Relaxed structures: I4/mmm Ba3In2O6(001) on F-43m CdS(100)

2 cells of Ba3In2O6(001) on 2 of CdS(100), with [110] along [001]; the film is strained by −1.1% and −1.1% in the plane and +1.0% along its normal. The learned potential PET-MAD placed the film on the substrate, for up to three pairs of terminations. DFT then relaxed up to 6 Å on each side of the interface, with the rest of the substrate held and the rest of the film rigid, and the same atoms of each slab alone.

The interface (18 Ba, 16 Cd, 12 In, 36 O and 16 S atoms), relaxed in r2SCAN+rVV10:
98
Lattice="4.1451 4.1451 0 -4.1451 4.1451 0 0 0 67.2" pbc="T T F"
Cd 0.002 8.282 6.657
S -1.817 4.143 6.858
S 1.823 4.144 6.861
Cd -2.072 6.214 8.348
Cd -2.072 2.071 8.351
S 0.001 2.061 9.834
S 0 6.23 9.833
Cd 0 0 11.283
Cd 0 4.145 11.283
S -2.072 4.145 12.749
S 2.072 4.145 12.749
Cd -2.072 2.072 14.214
Cd 2.073 2.073 14.214
S 0 2.072 15.68
S 0 6.218 15.68
Cd 0 0 17.145
Cd 0 4.145 17.145
S -2.072 4.145 18.611
S 2.072 4.145 18.611
Cd -2.072 2.072 20.076
Cd 2.072 2.072 20.076
S 0 2.072 21.542
S 0 6.218 21.542
Cd 0 0 23.007
Cd 0 4.145 23.007
S 2.065 4.14 24.44
S -2.06 4.141 24.48
Cd 2.037 2.104 25.918
Cd 2.037 6.177 25.917
S -0.01 1.83 27.406
S -0.01 6.449 27.406
Cd -0.32 4.14 28.017
O -0.829 4.138 30.161
O 2.89 4.135 30.247
Ba 1.312 2.045 30.444
Ba 1.314 6.223 30.444
In -0.81 4.135 32.273
In 3.266 4.134 32.252
O -2.917 4.134 32.515
O -0.842 2.07 32.645
O -0.843 6.199 32.649
O 1.211 4.135 32.818
Ba 1.227 2.048 34.477
Ba 1.227 6.221 34.477
O -0.842 2.061 36.292
O -2.918 4.134 36.293
O 1.227 4.134 36.293
O -0.842 6.207 36.292
In -0.845 4.134 36.705
In 3.3 4.134 36.705
Ba 1.228 2.061 38.461
Ba 1.228 6.206 38.461
O -0.845 4.134 38.796
O 3.3 4.134 38.796
O 1.228 2.061 41.028
O 1.228 6.206 41.028
Ba -0.845 4.134 41.363
Ba 3.3 4.134 41.363
In 1.228 2.061 43.12
In 1.228 6.206 43.12
O -0.845 2.063 43.532
O -2.916 4.133 43.532
O 1.229 4.133 43.532
O -0.845 6.208 43.532
Ba -0.844 4.134 45.35
Ba 3.301 4.134 45.35
O -0.846 2.062 47.17
O -2.915 4.134 47.168
O 1.23 4.134 47.168
O -0.845 6.207 47.17
In 1.227 2.061 47.581
In 1.227 6.206 47.581
Ba -0.845 4.134 49.338
Ba 3.3 4.134 49.338
O 1.227 2.061 49.673
O 1.227 6.206 49.673
O -0.845 4.133 51.904
O 3.3 4.133 51.904
Ba 1.228 2.061 52.24
Ba 1.228 6.206 52.24
In -0.845 4.133 53.996
In 3.3 4.133 53.996
O -0.843 2.061 54.409
O -2.917 4.135 54.408
O 1.228 4.135 54.408
O -0.843 6.206 54.409
Ba 1.228 2.061 56.234
Ba 1.228 6.206 56.234
O -0.845 2.062 58.056
O -2.917 4.133 58.054
O 1.228 4.133 58.054
O -0.845 6.207 58.056
In -0.844 4.136 58.47
In 3.301 4.136 58.47
Ba 1.231 2.059 60.225
Ba 1.231 6.204 60.225
O -0.848 4.138 60.536
O 3.297 4.138 60.536

The strained slab of I4/mmm Ba3In2O6(001) alone (18 Ba, 12 In and 36 O atoms), relaxed in r2SCAN+rVV10:
66
Lattice="4.1451 4.1451 0 -4.1451 4.1451 0 0 0 44.8" pbc="T T F"
O -0.716 4.146 7.216
O 3.201 4.077 7.216
Ba 1.236 2.123 7.519
Ba 1.216 6.164 7.527
In -0.839 4.134 9.28
In 3.305 4.13 9.28
O -0.837 2.057 9.672
O -2.912 4.124 9.66
O 1.234 4.129 9.733
O -0.836 6.202 9.711
Ba 1.234 2.057 11.514
Ba 1.233 6.203 11.517
O -0.838 2.057 13.34
O -2.914 4.13 13.341
O 1.231 4.13 13.341
O -0.838 6.202 13.34
In -0.841 4.129 13.753
In 3.304 4.129 13.753
Ba 1.232 2.057 15.509
Ba 1.232 6.202 15.509
O -0.841 4.129 15.845
O 3.304 4.129 15.845
O 1.232 2.057 18.076
O 1.232 6.202 18.076
Ba -0.841 4.129 18.412
Ba 3.304 4.129 18.412
In 1.232 2.056 20.168
In 1.232 6.201 20.168
O -0.841 2.058 20.58
O -2.912 4.129 20.581
O 1.233 4.129 20.581
O -0.841 6.203 20.58
Ba -0.84 4.13 22.399
Ba 3.305 4.13 22.399
O -0.842 2.057 24.218
O -2.911 4.13 24.217
O 1.234 4.13 24.217
O -0.842 6.202 24.218
In 1.231 2.057 24.63
In 1.231 6.202 24.63
Ba -0.841 4.129 26.386
Ba 3.304 4.129 26.386
O 1.231 2.057 26.721
O 1.231 6.202 26.721
O -0.841 4.129 28.953
O 3.304 4.129 28.953
Ba 1.232 2.057 29.288
Ba 1.232 6.202 29.288
In -0.841 4.129 31.044
In 3.304 4.129 31.044
O -0.839 2.056 31.457
O -2.913 4.131 31.457
O 1.232 4.131 31.457
O -0.839 6.201 31.457
Ba 1.232 2.056 33.282
Ba 1.232 6.201 33.282
O -0.841 2.058 35.105
O -2.913 4.129 35.102
O 1.232 4.129 35.102
O -0.842 6.203 35.105
In -0.84 4.131 35.518
In 3.305 4.131 35.518
Ba 1.235 2.055 37.273
Ba 1.234 6.2 37.273
O -0.844 4.134 37.584
O 3.301 4.134 37.584

The interface (18 Ba, 16 Cd, 12 In, 36 O and 16 S atoms), relaxed in r2SCAN+rVV10:
98
Lattice="4.1451 4.1451 0 -4.1451 4.1451 0 0 0 71.68" pbc="T T F"
S 1.972 4.136 7.604
Cd 2.097 2.537 9.362
Cd 2.101 5.748 9.351
S 0.008 2.068 10.765
S 0.016 6.221 10.762
Cd -4.126 4.144 12.239
Cd -0.021 4.146 12.234
S -2.072 4.145 13.692
S 2.072 4.145 13.692
Cd -2.072 2.072 15.157
Cd 2.073 2.073 15.157
S 0 2.072 16.623
S 0 6.218 16.623
Cd 0 0 18.088
Cd 0 4.145 18.088
S -2.072 4.145 19.554
S 2.072 4.145 19.554
Cd -2.072 2.072 21.019
Cd 2.072 2.072 21.019
S 0 2.072 22.485
S 0 6.218 22.485
Cd 0 0 23.95
Cd 0 4.145 23.95
S -2.072 4.145 25.416
S 2.072 4.145 25.416
Cd 2.071 2.085 26.873
Cd 2.071 6.205 26.873
S -0.001 2.071 28.357
S -0.001 6.217 28.357
Cd -3.768 4.144 29.78
Cd -0.38 4.144 29.779
S -2.073 4.143 31.455
O 0.287 4.138 33.662
O 3.853 4.144 33.661
Ba 2.07 2.132 33.954
Ba 2.072 6.152 33.954
In 0.019 4.141 35.714
In 4.121 4.142 35.714
O -2.074 4.141 36.006
O -0.002 2.069 36.127
O -0.003 6.214 36.125
O 2.07 4.142 36.278
Ba -2.075 2.08 37.951
Ba -2.075 6.203 37.951
O -0.001 2.069 39.772
O -2.077 4.142 39.773
O 2.068 4.142 39.773
O -0.001 6.214 39.772
In -0.004 4.141 40.184
In 4.141 4.141 40.184
Ba 2.069 2.069 41.941
Ba 2.069 6.214 41.941
O -0.004 4.141 42.276
O 4.141 4.141 42.276
O 2.069 2.068 44.508
O 2.069 6.213 44.508
Ba -0.003 4.141 44.843
Ba 4.142 4.141 44.843
In -2.076 6.213 46.599
In 2.069 6.213 46.599
O -0.004 2.07 47.012
O -2.074 4.141 47.012
O 2.071 4.141 47.012
O -0.004 6.215 47.012
Ba -0.003 4.142 48.83
Ba -0.002 8.287 48.83
O -0.004 2.069 50.65
O -2.074 4.141 50.648
O 2.071 4.141 50.648
O -0.004 6.214 50.65
In 2.068 2.069 51.061
In 2.068 6.214 51.061
Ba -0.003 4.141 52.818
Ba 4.142 4.141 52.818
O 2.069 2.069 53.153
O 2.069 6.214 53.153
O -0.004 4.141 55.384
O 4.141 4.141 55.384
Ba 2.069 2.069 55.72
Ba 2.069 6.214 55.72
In -0.004 4.141 57.476
In -0.004 8.286 57.476
O -0.002 2.068 57.889
O -2.076 4.143 57.889
O 2.069 4.143 57.889
O -0.002 6.213 57.889
Ba -2.076 6.213 59.714
Ba 2.069 6.213 59.714
O -0.004 2.07 61.536
O -2.076 4.141 61.534
O 2.069 4.141 61.534
O -0.004 6.215 61.536
In -0.003 4.143 61.95
In 4.142 4.143 61.95
Ba -2.073 6.212 63.705
Ba 2.072 6.212 63.705
O -0.006 4.146 64.016
O 4.139 4.146 64.016
